Relaxed structures from a DFT study of one Li atom on free-standing monolayer 1H-MoS2 with a 21.8° tilt boundary of pentagons and heptagons, with Mo-Mo bonds

They can include metastable forms and reference structures, such as a clean host or a free molecule. Learned potentials proposed many of the starting structures, and made any amorphous part.

A slab (LiMo40S80, net moment 1 μB), relaxed in r2SCAN+rVV10:
121
Lattice="16.932 0 0 0 20.971 0 0 0 17" pbc="T T F"
S 12.136 1.441 6.549
S 10.84 7.428 6.546
S 4.822 9.435 6.502
S 13.265 9.448 6.47
S 4.823 11.533 6.502
S 13.265 11.522 6.47
S 2.391 13.544 6.55
S 10.841 13.543 6.546
S 12.137 19.531 6.548
S 6.568 0 6.643
S 3.609 1.438 6.554
S 0.538 2.327 6.582
S 9.018 2.271 6.571
S 6.098 3.291 6.616
S 14.564 3.357 6.616
S 2.99 4.418 6.605
S 11.461 4.423 6.603
S 8.443 5.462 6.586
S 16.913 5.491 6.595
S 5.454 6.451 6.584
S 13.92 6.52 6.6
S 2.39 7.425 6.551
S 7.871 8.704 6.626
S 16.349 8.697 6.614
S 1.891 10.485 6.578
S 10.357 10.486 6.561
S 7.873 12.268 6.625
S 16.35 12.274 6.613
S 5.455 14.518 6.584
S 13.921 14.45 6.599
S 8.444 15.51 6.585
S 16.914 15.48 6.594
S 11.462 16.548 6.602
S 2.991 16.553 6.604
S 14.565 17.614 6.615
S 6.098 17.68 6.615
S 0.538 18.643 6.582
S 9.019 18.7 6.57
S 3.61 19.533 6.553
S 15.114 0 6.693
Mo 7.256 1.812 8.15
Mo 9.627 4.077 8.146
Mo 6.668 5.068 8.144
Mo 3.619 6.12 8.147
Mo 12.076 6.142 8.144
Mo 0.604 7.221 8.148
Mo 9.059 7.202 8.14
Mo 6.079 8.181 8.139
Mo 14.583 8.265 8.143
Mo 3.003 9.069 8.141
Mo 11.457 9.075 8.139
Mo 0.109 10.485 8.141
Mo 8.615 10.487 8.137
Mo 3.004 11.901 8.141
Mo 11.457 11.896 8.139
Mo 14.583 12.706 8.143
Mo 6.08 12.788 8.138
Mo 0.604 13.75 8.147
Mo 9.06 13.77 8.139
Mo 12.077 14.829 8.143
Mo 3.62 14.851 8.146
Mo 6.669 15.903 8.143
Mo 9.627 16.894 8.145
Mo 4.265 17.878 8.15
Mo 7.256 19.159 8.149
Mo 4.658 0 8.16
Mo 13.166 0 8.165
Mo 1.883 1.181 8.163
Mo 10.415 1.158 8.152
Mo 15.72 1.902 8.162
Mo 4.264 3.092 8.151
Mo 12.744 3.113 8.153
Mo 1.162 4.112 8.161
Mo 15.129 5.129 8.153
Mo 15.13 15.842 8.152
Mo 1.163 16.858 8.16
Mo 12.744 17.858 8.152
Mo 15.72 19.069 8.161
Mo 1.883 19.789 8.162
Mo 10.415 19.813 8.152
S 6.578 0 9.662
S 15.098 0 9.662
S 9.017 2.278 9.727
S 6.102 3.298 9.679
S 14.554 3.368 9.697
S 3.002 4.429 9.7
S 11.456 4.431 9.692
S 8.443 5.467 9.699
S 16.908 5.507 9.711
S 5.459 6.457 9.701
S 13.915 6.528 9.693
S 2.393 7.432 9.739
S 10.837 7.433 9.735
S 7.871 8.707 9.65
S 16.347 8.703 9.674
S 1.893 10.486 9.704
S 10.355 10.486 9.714
S 7.873 12.266 9.65
S 16.348 12.268 9.673
S 2.394 13.538 9.738
S 10.838 13.539 9.734
S 13.916 14.443 9.692
S 5.46 14.512 9.699
S 8.443 15.504 9.698
S 16.909 15.464 9.71
S 3.003 16.541 9.699
S 11.457 16.54 9.691
S 14.555 17.603 9.697
S 6.103 17.672 9.678
S 9.017 18.693 9.726
S 3.623 1.45 9.759
S 12.123 1.449 9.764
S 0.534 2.344 9.76
S 4.824 9.436 9.777
S 13.261 9.449 9.812
S 4.825 11.533 9.776
S 13.262 11.522 9.811
S 0.535 18.626 9.759
S 3.624 19.52 9.758
S 12.123 19.521 9.764
Li 0.462 -0.001 10.53

A slab (LiMo40S80, net moment 1 μB), relaxed in r2SCAN+rVV10:
121
Lattice="16.932 0 0 0 20.971 0 0 0 17" pbc="T T F"
S 3.636 1.442 6.21
S 12.115 1.443 6.218
S 9.017 2.289 6.249
S 2.388 7.424 6.231
S 10.842 7.432 6.232
S 4.814 9.432 6.186
S 13.269 9.447 6.157
S 10.36 10.488 6.25
S 4.818 11.53 6.189
S 13.272 11.521 6.162
S 2.386 13.545 6.238
S 10.845 13.543 6.235
S 3.635 19.533 6.213
S 12.107 19.526 6.221
S 6.584 0 6.314
S 15.067 0.005 6.344
S 0.54 2.3 6.255
S 6.103 3.303 6.289
S 14.569 3.336 6.296
S 2.992 4.416 6.279
S 11.464 4.429 6.282
S 8.443 5.476 6.265
S 16.915 5.48 6.269
S 5.452 6.456 6.264
S 13.927 6.51 6.283
S 7.867 8.711 6.311
S 16.351 8.692 6.299
S 1.887 10.485 6.264
S 7.87 12.265 6.311
S 16.353 12.28 6.304
S 5.45 14.51 6.268
S 13.93 14.463 6.292
S 8.44 15.498 6.267
S 16.914 15.492 6.282
S 11.46 16.545 6.289
S 2.99 16.552 6.286
S 14.564 17.637 6.31
S 6.097 17.667 6.292
S 0.549 18.673 6.267
S 9.011 18.685 6.251
Mo 4.677 0.001 7.826
Mo 1.938 1.171 7.827
Mo 10.407 1.168 7.825
Mo 7.253 1.82 7.823
Mo 15.721 1.866 7.837
Mo 4.271 3.092 7.824
Mo 12.741 3.109 7.828
Mo 1.163 4.095 7.83
Mo 9.63 4.096 7.824
Mo 6.668 5.075 7.823
Mo 15.139 5.11 7.83
Mo 3.618 6.117 7.825
Mo 12.082 6.14 7.825
Mo 0.604 7.208 7.828
Mo 9.056 7.209 7.823
Mo 6.075 8.181 7.823
Mo 14.587 8.254 7.827
Mo 2.997 9.066 7.826
Mo 11.461 9.076 7.825
Mo 0.108 10.485 7.829
Mo 8.614 10.49 7.824
Mo 2.999 11.9 7.828
Mo 11.463 11.897 7.827
Mo 14.588 12.713 7.833
Mo 6.077 12.782 7.825
Mo 0.604 13.76 7.838
Mo 9.057 13.765 7.825
Mo 12.082 14.835 7.831
Mo 3.617 14.851 7.83
Mo 6.665 15.894 7.825
Mo 15.141 15.857 7.844
Mo 1.164 16.871 7.842
Mo 9.623 16.878 7.828
Mo 4.266 17.877 7.828
Mo 12.729 17.87 7.838
Mo 15.721 19.125 7.83
Mo 7.248 19.152 7.825
Mo 1.945 19.813 7.834
Mo 10.4 19.806 7.83
Mo 13.138 20.968 7.834
S 6.587 0.002 9.334
S 15.057 0.015 9.336
S 7.867 8.711 9.335
S 7.87 12.264 9.338
S 3.641 1.444 9.439
S 12.104 1.45 9.438
S 0.549 2.303 9.408
S 9.015 2.29 9.398
S 6.104 3.304 9.356
S 14.563 3.344 9.366
S 2.998 4.417 9.373
S 11.461 4.431 9.369
S 8.442 5.476 9.381
S 16.916 5.483 9.39
S 5.454 6.456 9.382
S 13.924 6.512 9.372
S 2.391 7.423 9.42
S 10.84 7.432 9.417
S 16.35 8.691 9.357
S 1.89 10.482 9.391
S 10.357 10.486 9.4
S 16.351 12.272 9.362
S 2.394 13.54 9.426
S 10.84 13.54 9.42
S 5.455 14.508 9.384
S 13.922 14.453 9.379
S 8.437 15.495 9.384
S 16.918 15.482 9.401
S 3.003 16.548 9.38
S 11.449 16.541 9.373
S 14.549 17.632 9.374
S 6.1 17.666 9.358
S 0.566 18.678 9.416
S 9.006 18.683 9.401
S 3.649 19.534 9.442
S 12.095 19.532 9.448
S 4.817 9.43 9.463
S 13.266 9.443 9.497
S 4.822 11.528 9.462
S 13.267 11.516 9.496
Li 15.65 19.213 10.843

A slab (LiMo40S80, net moment 1 μB), relaxed in r2SCAN+rVV10:
121
Lattice="16.932 0 0 0 20.971 0 0 0 17" pbc="T T F"
S 4.789 9.449 6.481
S 13.245 9.449 6.482
S 4.788 11.523 6.482
S 13.245 11.523 6.482
S 3.62 1.44 6.566
S 12.143 1.439 6.555
S 0.553 2.33 6.594
S 9.026 2.28 6.582
S 6.105 3.311 6.622
S 14.571 3.357 6.62
S 3.003 4.43 6.615
S 11.467 4.423 6.611
S 8.445 5.47 6.589
S 16.914 5.493 6.602
S 5.459 6.5 6.607
S 13.917 6.518 6.609
S 2.38 7.433 6.559
S 10.839 7.429 6.555
S 7.866 8.689 6.619
S 16.329 8.698 6.624
S 1.864 10.486 6.593
S 10.322 10.486 6.59
S 7.865 12.283 6.621
S 16.329 12.274 6.625
S 2.379 13.538 6.562
S 10.838 13.543 6.558
S 5.459 14.471 6.61
S 13.917 14.453 6.613
S 8.445 15.501 6.593
S 16.914 15.477 6.605
S 3.003 16.54 6.618
S 11.466 16.547 6.614
S 14.57 17.614 6.623
S 6.105 17.659 6.625
S 0.552 18.639 6.596
S 9.026 18.691 6.584
S 3.62 19.53 6.567
S 12.143 19.531 6.557
S 6.579 -0.001 6.654
S 15.126 -0.001 6.703
Mo 9.055 7.207 8.149
Mo 6.108 8.25 8.149
Mo 4.671 0 8.17
Mo 13.174 0 8.172
Mo 1.897 1.184 8.176
Mo 10.429 1.166 8.158
Mo 7.258 1.824 8.156
Mo 15.729 1.906 8.168
Mo 4.276 3.104 8.159
Mo 12.751 3.116 8.16
Mo 1.172 4.124 8.169
Mo 9.631 4.094 8.152
Mo 6.674 5.095 8.15
Mo 15.133 5.127 8.16
Mo 3.619 6.141 8.155
Mo 12.075 6.141 8.153
Mo 0.593 7.226 8.157
Mo 14.566 8.264 8.154
Mo 2.988 9.075 8.152
Mo 11.441 9.074 8.151
Mo 0.084 10.485 8.154
Mo 8.544 10.486 8.15
Mo 2.987 11.896 8.154
Mo 11.441 11.898 8.153
Mo 6.107 12.719 8.152
Mo 14.566 12.706 8.156
Mo 0.593 13.745 8.16
Mo 9.054 13.764 8.152
Mo 3.619 14.829 8.158
Mo 12.075 14.83 8.156
Mo 15.133 15.844 8.164
Mo 6.674 15.876 8.154
Mo 1.172 16.846 8.172
Mo 9.631 16.877 8.156
Mo 4.276 17.866 8.161
Mo 12.751 17.855 8.163
Mo 7.258 19.147 8.158
Mo 15.73 19.065 8.17
Mo 1.896 19.785 8.177
Mo 10.429 19.805 8.16
S 6.591 0.001 9.667
S 15.108 0.001 9.668
S 9.025 2.287 9.727
S 6.111 3.318 9.686
S 14.561 3.367 9.707
S 3.015 4.44 9.705
S 11.461 4.43 9.698
S 8.444 5.474 9.711
S 16.909 5.509 9.72
S 5.464 6.503 9.695
S 13.913 6.523 9.702
S 2.383 7.437 9.749
S 10.836 7.43 9.746
S 7.866 8.688 9.679
S 16.328 8.701 9.685
S 1.865 10.485 9.713
S 10.32 10.485 9.712
S 7.866 12.281 9.681
S 16.328 12.268 9.687
S 10.835 13.54 9.749
S 13.913 14.448 9.705
S 5.464 14.467 9.698
S 8.445 15.497 9.714
S 16.909 15.461 9.723
S 3.016 16.53 9.708
S 11.461 16.541 9.702
S 14.562 17.605 9.71
S 6.111 17.653 9.689
S 9.025 18.685 9.73
S 12.128 1.448 9.772
S 3.638 1.455 9.767
S 0.547 2.352 9.766
S 4.791 9.448 9.82
S 13.242 9.448 9.825
S 4.79 11.522 9.822
S 13.241 11.522 9.827
S 2.383 13.533 9.752
S 0.548 18.618 9.768
S 3.638 19.516 9.768
S 12.128 19.524 9.774
Li 0.462 0.001 10.519
